Relaxed structures from a DFT study of a free-standing (111) film of 5 cation layers cut from cubic (fluorite, Fm-3m) CeO2; with 7 H2O taken up on each face per 51 Å² cell

They can include metastable forms, forms that only their symmetry keeps from distorting, and reference structures, such as a clean host or a free molecule. Many lattices were held, and may come from another functional. Learned potentials proposed many of the starting structures, and made any amorphous part.

A film (20 Ce, 28 H and 54 O atoms), relaxed in r2SCAN+rVV10:
102
Lattice="7.6747 0 0 3.8374 6.6465 0 0 0 37.1" pbc="T T F"
H 7.483 4.435 7.013
O 6.941 4.815 7.71
H 7.179 6.566 7.968
H 3.839 1.448 8.133
H 5.473 3.773 8.076
O 3.298 0.737 8.509
O 4.79 3.215 8.505
H 7.421 4.562 8.606
H 4.11 3.844 8.827
H 1.749 1.159 9.189
H 5.741 1.369 9.297
H 7.862 1.163 9.752
H 8.302 3.282 9.791
H 9.709 4.606 9.808
O 2.983 4.921 9.84
H 10.547 5.909 9.752
O 6.281 0.897 9.943
O 1.132 1.492 9.874
O 8.051 4.223 9.885
H 3.758 0.159 10.268
H 5.595 3.325 10.294
O 3.721 0.088 11.243
O 5.606 3.398 11.267
O 1.961 3.298 11.86
O 3.876 6.618 11.906
Ce 5.775 1.101 12.241
Ce 7.684 4.43 12.219
Ce 1.855 1.148 12.327
Ce 3.755 4.471 12.326
O 7.516 2.321 13.027
O 9.421 5.628 13.032
O 3.936 2.154 13.096
O 5.877 5.484 13.082
O 1.863 1.138 14.587
O 3.786 4.467 14.584
O 5.783 1.094 14.682
O 7.696 4.42 14.694
Ce 3.836 2.219 15.408
Ce 7.646 2.237 15.424
Ce 5.756 5.541 15.407
Ce 9.562 5.556 15.426
O 3.796 0.033 16.184
O 1.935 3.313 16.215
O 5.711 3.344 16.182
O 3.85 6.644 16.22
O 3.837 2.224 17.784
O 7.647 2.242 17.764
O 5.759 5.533 17.766
O 9.562 5.55 17.752
Ce 7.663 0.012 18.54
Ce 3.82 0.014 18.552
Ce 5.739 3.332 18.56
Ce 9.581 3.329 18.552
O 1.897 1.102 19.321
O 5.748 1.097 19.333
O 3.818 4.463 19.336
O 7.664 4.455 19.352
O 3.82 0.048 20.917
O 7.662 0.041 20.922
O 1.91 3.298 20.885
O 5.735 3.302 20.884
Ce 1.902 1.103 21.696
Ce 5.742 1.103 21.693
Ce 3.823 4.461 21.677
Ce 7.658 4.46 21.678
O 5.744 5.507 22.413
O 9.575 5.504 22.416
O 3.822 2.271 22.522
O 7.661 2.274 22.513
O 1.89 0.972 24.018
O 5.75 0.984 24.008
O 3.831 4.62 24.069
O 7.652 4.615 24.078
Ce 3.831 2.302 24.776
Ce 7.659 2.285 24.776
Ce 5.739 5.525 24.881
Ce 9.577 5.513 24.863
O 1.912 3.27 25.198
O 5.744 3.269 25.241
O 3.834 0.163 25.834
O 7.646 0.139 25.861
H 3.903 0.135 26.807
H 7.569 0.143 26.835
O 7.723 3.084 27.229
O 9.501 4.976 27.161
O 5.739 5.104 27.215
O 3.83 3.197 27.263
H 4.577 3.862 27.293
H 6.428 4.416 27.31
H 8.48 3.738 27.35
H 3.03 3.787 27.352
H 9.36 5.681 27.805
H 7.705 2.382 27.913
H 4.205 1.683 28.275
H 5.765 5.82 28.494
O 4.411 0.78 28.597
O 7.304 0.83 28.594
H 3.586 0.467 29.027
H 6.418 0.717 28.971
H 0.317 0.385 29.135
O 5.789 6.361 29.391
H 5.847 5.701 30.087

A film (20 Ce, 28 H and 54 O atoms), relaxed in r2SCAN+rVV10:
102
Lattice="7.6747 0 0 3.8374 6.6465 0 0 0 37" pbc="T T F"
H 1.729 1.119 6.997
O 1.188 1.497 7.696
H 9.1 3.246 7.951
H 7.398 0.453 8.058
H 9.6 4.774 8.114
O 9.058 4.064 8.492
O 10.552 6.54 8.486
H 1.67 1.242 8.591
H 6.035 0.521 8.809
H 7.513 4.487 9.171
H 3.83 4.693 9.277
H 4.799 2.585 9.731
H 5.95 4.488 9.734
H 3.961 1.283 9.789
O 4.91 1.597 9.82
H 6.39 6.605 9.771
O 2.304 0.9 9.867
O 4.37 4.22 9.921
O 6.895 4.818 9.856
H 9.524 3.481 10.248
H 7.524 0.002 10.275
O 7.536 0.075 11.249
O 9.488 3.409 11.223
O 7.728 6.621 11.841
O 5.806 3.293 11.885
Ce 1.94 1.106 12.202
Ce 3.868 4.423 12.22
Ce 5.686 1.147 12.306
Ce 7.622 4.47 12.306
O 3.677 2.306 13.015
O 5.609 5.641 13.006
O 7.807 2.163 13.063
O 9.703 5.473 13.075
O 5.717 1.14 14.56
O 7.631 4.463 14.569
O 1.953 1.093 14.67
O 3.877 4.42 14.666
Ce 3.82 2.233 15.406
Ce 7.688 2.218 15.386
Ce 9.605 5.539 15.389
Ce 5.74 5.558 15.405
O 7.643 0.029 16.165
O 5.783 3.309 16.197
O 9.566 3.345 16.161
O 7.705 6.645 16.198
O 3.822 2.239 17.746
O 5.742 5.55 17.731
O 9.608 5.531 17.749
O 7.691 2.222 17.761
Ce 3.84 0.01 18.522
Ce 7.673 0.013 18.531
Ce 5.759 3.327 18.53
Ce 9.592 3.33 18.54
O 1.924 1.095 19.315
O 5.752 1.102 19.298
O 3.844 4.454 19.33
O 7.669 4.46 19.316
O 3.843 0.042 20.9
O 7.672 0.045 20.898
O 1.916 3.301 20.863
O 5.761 3.294 20.864
Ce 1.92 1.102 21.675
Ce 5.758 1.103 21.675
Ce 3.839 4.458 21.655
Ce 7.676 4.457 21.656
O 5.758 5.503 22.387
O 9.596 5.505 22.394
O 3.839 2.271 22.498
O 7.677 2.273 22.502
O 1.912 0.967 23.991
O 5.764 0.98 23.997
O 3.844 4.616 24.049
O 7.674 4.615 24.048
Ce 3.844 2.3 24.758
Ce 7.676 2.297 24.766
Ce 5.761 5.52 24.84
Ce 9.593 5.522 24.846
O 1.921 3.258 25.18
O 5.761 3.268 25.216
O 3.848 0.162 25.826
O 7.682 0.158 25.852
H 3.719 0.141 26.79
H 3.839 6.562 26.788
O 9.623 5.018 27.104
O 5.775 5.057 27.148
O 3.815 3.229 27.192
O 7.708 3.265 27.198
H 3.047 3.896 27.234
H 8.492 3.915 27.22
H 4.61 3.813 27.323
H 6.914 3.884 27.26
H 5.952 5.732 27.814
H 9.585 5.623 27.882
H 3.381 1.849 28.13
O 3.123 0.981 28.521
H 7.913 2.241 28.47
H 2.216 1.125 28.855
H 4.824 0.475 29.217
O 8.079 1.561 29.182
H 6.392 0.639 29.288
O 9.504 6.639 29.269
H 8.115 2.062 30.003

A film (20 Ce, 28 H and 54 O atoms), relaxed in r2SCAN+rVV10:
102
Lattice="7.6747 0 0 3.8374 6.6465 0 0 0 36.5" pbc="T T F"
H 5.845 0.938 7.022
O 5.787 0.282 7.721
H 7.989 6.262 7.983
H 6.417 5.93 8.15
H 3.585 6.18 8.091
O 7.303 5.819 8.527
O 4.409 5.869 8.524
H 5.767 0.828 8.616
H 4.205 4.965 8.844
H 7.713 4.267 9.203
H 1.696 0.973 9.307
H 6.436 2.233 9.797
H 4.584 2.789 9.818
H 3.037 2.862 9.762
H 8.491 2.911 9.765
O 5.746 1.546 9.892
O 3.836 3.453 9.851
O 7.733 3.565 9.887
O 1.836 1.677 9.952
H 3.914 6.516 10.305
H 7.573 6.509 10.279
O 3.844 6.491 11.278
O 7.654 6.514 11.254
O 5.753 3.382 11.868
O 9.596 3.381 11.917
Ce 5.748 1.128 12.229
Ce 1.912 1.138 12.252
Ce 3.84 4.351 12.335
Ce 7.668 4.366 12.336
O 3.843 2.032 13.044
O 7.659 2.037 13.037
O 5.757 5.665 13.105
O 9.576 5.681 13.091
O 3.828 4.379 14.591
O 7.672 4.378 14.597
O 1.912 1.148 14.692
O 5.752 1.142 14.705
Ce 3.834 2.19 15.436
Ce 7.667 2.19 15.436
Ce 5.75 5.545 15.416
Ce 9.588 5.548 15.416
O 9.588 3.348 16.228
O 5.75 3.354 16.225
O 3.838 6.605 16.192
O 7.663 6.606 16.192
O 3.839 2.191 17.764
O 7.662 2.189 17.77
O 5.749 5.545 17.792
O 9.589 5.554 17.774
Ce 5.75 3.323 18.561
Ce 9.588 3.319 18.551
Ce 3.834 6.633 18.566
Ce 7.666 6.634 18.558
O 1.92 1.117 19.339
O 3.815 4.412 19.341
O 7.685 4.42 19.332
O 5.743 1.098 19.356
O 5.761 3.347 20.895
O 9.577 3.308 20.932
O 3.864 6.633 20.899
O 7.637 6.621 20.912
Ce 1.919 1.107 21.69
Ce 5.741 1.09 21.67
Ce 3.818 4.419 21.711
Ce 7.682 4.428 21.701
O 3.874 2.213 22.447
O 9.606 5.56 22.433
O 7.625 2.192 22.475
O 5.733 5.511 22.556
O 5.67 1.042 24.046
O 1.972 1.208 23.988
O 7.814 4.419 24.035
O 3.681 4.351 24.088
Ce 3.87 2.164 24.824
Ce 7.621 2.191 24.756
Ce 5.729 5.531 24.823
Ce 9.582 5.573 24.892
O 0.04 0.053 25.335
O 5.796 3.34 25.306
O 7.563 6.615 25.668
O 1.881 3.199 25.871
H 1.975 3.242 26.829
H 7.226 0.929 27.349
O 7.109 1.892 27.347
O 4.797 5.066 27.331
O 9.87 5.608 27.3
H 6.132 2.043 27.433
O 4.44 2.429 27.384
H 4.647 3.401 27.407
H 3.865 5.4 27.455
H 7.27 6.376 27.465
H 9.424 6.344 27.736
H 5.428 5.52 27.936
H 3.865 2.281 28.199
H 9.068 4.466 28.201
H 8.01 3.267 28.274
O 6.946 6.208 28.383
H 7.439 5.426 28.707
O 8.521 3.895 28.815
H 2.701 1.194 29.371
H 2.117 2.665 29.427
O 2.932 2.129 29.478

A film (20 Ce, 28 H and 54 O atoms), relaxed in r2SCAN+rVV10:
102
Lattice="7.6747 0 0 3.8374 6.6465 0 0 0 36.4" pbc="T T F"
H 8.44 6.33 6.995
H 9.691 4.175 7.779
O 8.812 5.969 7.804
O 2.616 3.522 8.172
O 7.599 2.001 8.307
H 5.166 0.122 8.398
H 8.355 1.447 8.532
H 3.393 4.057 8.451
H 6.817 1.57 8.751
H 2.582 1.855 8.802
H 7.761 5.042 8.762
H 7.424 3.51 8.958
O 2.463 1.019 9.299
H 5.096 2.15 9.311
O 7.252 4.42 9.338
H 5.54 4.759 9.303
O 4.56 4.872 9.383
H 3.37 0.701 9.485
O 5.384 1.246 9.481
H 4.387 5.802 9.643
H 1.987 3.436 9.941
O 9.605 3.388 10.915
O 7.685 0.036 11.165
O 7.656 6.568 11.348
O 5.749 3.298 11.397
Ce 1.911 1.065 11.942
Ce 5.757 1.088 11.87
Ce 3.892 4.443 11.988
Ce 7.627 4.448 11.951
O 3.714 2.248 12.703
O 7.799 2.246 12.711
O 9.642 5.447 12.728
O 5.71 5.557 12.756
O 5.755 1.112 14.208
O 1.924 1.075 14.308
O 3.867 4.417 14.305
O 7.652 4.443 14.28
Ce 3.836 2.203 15.052
Ce 7.681 2.21 15.053
Ce 5.759 5.535 15.094
Ce 9.597 5.533 15.056
O 7.654 0.002 15.848
O 1.917 3.32 15.828
O 3.865 0.002 15.855
O 5.765 3.293 15.856
O 3.833 2.213 17.416
O 7.689 2.211 17.417
O 5.761 5.533 17.411
O 9.597 5.522 17.418
Ce 3.846 0 18.2
Ce 1.926 3.314 18.196
Ce 5.758 3.31 18.195
Ce 3.839 6.642 18.203
O 1.921 1.09 18.984
O 5.765 1.098 18.974
O 3.848 4.434 18.985
O 7.674 4.429 18.982
O 1.938 3.301 20.537
O 5.746 3.297 20.543
O 0.002 0.004 20.568
O 3.851 0.019 20.551
Ce 1.922 1.1 21.344
Ce 5.761 1.102 21.346
Ce 3.85 4.425 21.341
Ce 7.678 4.426 21.303
O 7.678 2.242 22.119
O 5.782 5.519 22.086
O 9.594 5.506 22.093
O 3.835 2.22 22.188
O 7.684 4.481 23.641
O 1.832 1.015 23.685
O 5.813 1.02 23.669
O 3.873 4.554 23.694
Ce 7.686 2.265 24.448
Ce 9.558 5.496 24.409
Ce 3.856 2.204 24.527
Ce 5.799 5.523 24.454
O 1.946 3.317 25.001
O 5.837 3.299 25.049
O 3.803 0.009 25.232
O 7.615 0.022 25.482
H 11.383 6.643 26.456
H 8.134 5.75 26.752
O 3.907 2.607 26.915
H 5.383 4.077 26.91
O 8.853 5.135 27.014
O 7.899 2.577 27.063
H 3.265 3.306 27.085
H 8.46 4.23 27.095
O 5.562 5.021 27.095
H 8.601 1.971 27.44
H 2.911 1.524 27.645
H 7.106 2.448 27.639
H 4.779 5.337 27.595
H 2.249 0.13 27.859
H 10.141 5.738 27.947
H 4.989 2.234 28
O 2.147 1.061 28.087
O 10.994 6.141 28.225
H 6.893 0.339 28.621
O 5.775 2.002 28.596
H 5.645 2.504 29.405

A film (20 Ce, 28 H and 54 O atoms), relaxed in r2SCAN+rVV10:
102
Lattice="7.6747 0 0 3.8374 6.6465 0 0 0 36.3" pbc="T T F"
H 8.439 6.331 6.993
H 9.693 4.168 7.771
O 8.811 5.969 7.801
O 2.623 3.521 8.167
O 7.605 2.006 8.309
H 5.167 0.122 8.396
H 3.395 4.062 8.445
H 8.361 1.452 8.535
H 6.822 1.573 8.75
H 2.59 1.854 8.797
H 7.76 5.044 8.755
H 7.424 3.512 8.955
O 2.461 1.02 9.296
H 5.093 2.146 9.299
O 7.249 4.424 9.332
H 5.539 4.764 9.297
O 4.559 4.879 9.377
H 3.361 0.691 9.488
O 5.391 1.246 9.473
H 4.387 5.81 9.634
H 1.986 3.438 9.934
O 9.602 3.392 10.908
O 7.681 0.042 11.162
O 7.652 6.574 11.339
O 5.744 3.303 11.389
Ce 1.907 1.071 11.938
Ce 5.754 1.094 11.864
Ce 7.623 4.454 11.943
Ce 3.888 4.448 11.981
O 3.71 2.254 12.698
O 7.795 2.254 12.705
O 9.636 5.452 12.72
O 5.707 5.562 12.749
O 5.751 1.118 14.201
O 1.919 1.082 14.301
O 3.862 4.424 14.298
O 7.648 4.45 14.274
Ce 3.832 2.21 15.047
Ce 7.676 2.218 15.046
Ce 9.592 5.539 15.047
Ce 5.755 5.541 15.087
O 3.859 0.01 15.848
O 7.65 0.01 15.842
O 9.587 3.325 15.822
O 5.76 3.299 15.851
O 3.827 2.222 17.413
O 7.683 2.221 17.412
O 5.755 5.539 17.403
O 9.592 5.527 17.407
Ce 3.841 0.006 18.192
Ce 7.669 0.003 18.19
Ce 1.919 3.322 18.191
Ce 5.753 3.317 18.195
O 1.913 1.094 18.975
O 5.76 1.098 18.965
O 3.84 4.447 18.981
O 7.67 4.441 18.981
O 3.845 0.032 20.547
O 1.931 3.305 20.529
O 5.741 3.297 20.531
O 7.666 0.017 20.562
Ce 1.912 1.101 21.329
Ce 5.759 1.099 21.335
Ce 3.836 4.445 21.334
Ce 7.676 4.44 21.307
O 7.672 2.259 22.118
O 5.774 5.51 22.061
O 9.579 5.507 22.094
O 3.836 2.237 22.174
O 1.84 0.98 23.64
O 5.813 1.026 23.662
O 7.642 4.522 23.681
O 3.878 4.588 23.698
Ce 3.855 2.241 24.441
Ce 7.67 2.262 24.424
Ce 5.79 5.529 24.456
Ce 9.547 5.509 24.498
O 1.934 3.282 24.824
O 5.769 3.277 25.08
O 3.816 0.105 25.287
O 7.662 0.052 25.487
H 7.68 0.047 26.46
H 3.754 0.274 26.807
O 8.054 2.596 26.929
H 5.558 4.12 26.922
O 9.397 4.971 26.881
O 3.618 2.976 27.011
H 8.467 3.498 27.004
H 2.851 3.587 27.049
O 5.792 5.049 27.103
H 8.765 5.546 27.336
H 3.367 2.173 27.503
H 7.309 2.522 27.55
H 5.03 5.415 27.614
O 3.784 0.419 27.825
H 10.568 5.615 27.851
H 6.975 6.431 28.159
O 3.666 6.069 28.3
H 5.201 1.317 28.425
H 7.165 0.249 28.676
O 6.01 1.788 28.718
H 5.695 2.479 29.307

A film (20 Ce, 28 H and 54 O atoms), relaxed in r2SCAN+rVV10:
102
Lattice="7.6747 0 0 3.8374 6.6465 0 0 0 36.3" pbc="T T F"
H 2.43 3.276 6.98
H 5.672 5.319 7.262
H 3.848 1.235 7.745
O 2.842 2.885 7.754
O 4.355 0.442 7.987
O 5.774 5.366 8.216
H 5.208 0.813 8.285
H 3.144 3.667 8.369
H 4.893 5.002 8.645
H 1.926 1.861 8.735
H 1.709 0.298 8.831
H 7.235 4.683 8.773
H 8.758 4.264 9.017
H 7.444 1.385 9.244
O 1.478 1.157 9.266
O 6.462 1.497 9.308
O 7.849 4.117 9.302
O 3.627 4.688 9.316
H 3.208 5.557 9.303
H 6.33 2.45 9.473
H 3.917 0.1 9.806
O 3.878 0.037 10.784
O 5.738 3.339 11.14
O 1.949 3.279 11.243
O 3.845 6.615 11.313
Ce 3.855 4.404 11.803
Ce 1.892 1.126 11.867
Ce 5.819 1.114 11.898
Ce 7.69 4.374 11.858
O 5.91 5.58 12.626
O 9.478 5.574 12.633
O 3.876 2.088 12.65
O 7.665 2.23 12.657
O 3.857 4.425 14.121
O 1.904 1.112 14.203
O 5.805 1.098 14.219
O 7.693 4.388 14.234
Ce 3.855 2.2 14.972
Ce 7.693 2.204 15.011
Ce 5.779 5.528 14.969
Ce 9.607 5.522 14.974
O 7.689 6.641 15.744
O 1.965 3.316 15.771
O 5.746 3.317 15.768
O 3.859 6.609 15.776
O 3.855 2.193 17.34
O 7.694 2.207 17.33
O 5.787 5.525 17.329
O 9.6 5.525 17.33
Ce 1.944 3.308 18.119
Ce 5.767 3.309 18.114
Ce 3.857 6.628 18.117
Ce 7.693 6.636 18.113
O 1.929 1.087 18.899
O 5.783 1.089 18.897
O 3.857 4.427 18.896
O 7.691 4.417 18.903
O 3.859 0.011 20.465
O 1.954 3.294 20.457
O 5.754 3.294 20.459
O 3.855 6.638 20.485
Ce 7.69 4.419 21.22
Ce 1.934 1.092 21.261
Ce 5.773 1.094 21.258
Ce 3.863 4.418 21.261
O 7.689 2.233 22.033
O 5.794 5.51 22.006
O 9.604 5.498 22.009
O 3.847 2.211 22.105
O 1.843 1.007 23.601
O 5.822 1.011 23.585
O 3.883 4.546 23.61
O 7.695 4.473 23.558
Ce 9.569 5.488 24.325
Ce 3.866 2.195 24.444
Ce 7.696 2.257 24.362
Ce 5.808 5.514 24.372
O 1.957 3.307 24.917
O 5.846 3.291 24.962
O 3.811 0.002 25.151
O 7.623 0.015 25.396
H 11.386 6.641 26.37
H 8.138 5.739 26.658
O 3.918 2.608 26.834
H 5.364 4.071 26.837
O 8.855 5.125 26.928
O 7.908 2.567 26.973
H 3.267 3.299 27.001
H 8.465 4.219 27.007
O 5.556 5.014 27.013
H 8.609 1.96 27.35
H 7.115 2.441 27.55
H 4.777 5.343 27.51
H 2.923 1.519 27.557
H 2.264 0.123 27.765
H 4.998 2.238 27.922
H 10.139 5.739 27.859
O 2.157 1.054 27.992
O 10.987 6.151 28.135
H 6.878 0.35 28.527
O 5.787 2.006 28.515
H 5.668 2.517 29.32
